Relaxed surfaces of Pt2AlAu (P4/nmm)

Miller indices refer to the conventional cell with roughly a = 2.9 Å, c = 14.6 Å. A slab's termination, or an adsorbate's site, needn't be the most stable one. Unless it was free, the lattice is the bulk crystal's, which may come from another functional.

A (001) slab (2 Al, 2 Au and 4 Pt atoms), relaxed in r2SCAN:
8
Lattice="2.8705 0 0 0 2.8705 0 0 0 26.9873" pbc="T T F"
Au 2.153 2.153 7.141
Pt 0.718 0.718 9.237
Al 2.153 2.153 10.824
Pt 0.718 0.718 12.427
Pt 2.153 2.153 14.56
Al 0.718 0.718 16.163
Pt 2.153 2.153 17.751
Au 0.718 0.718 19.846
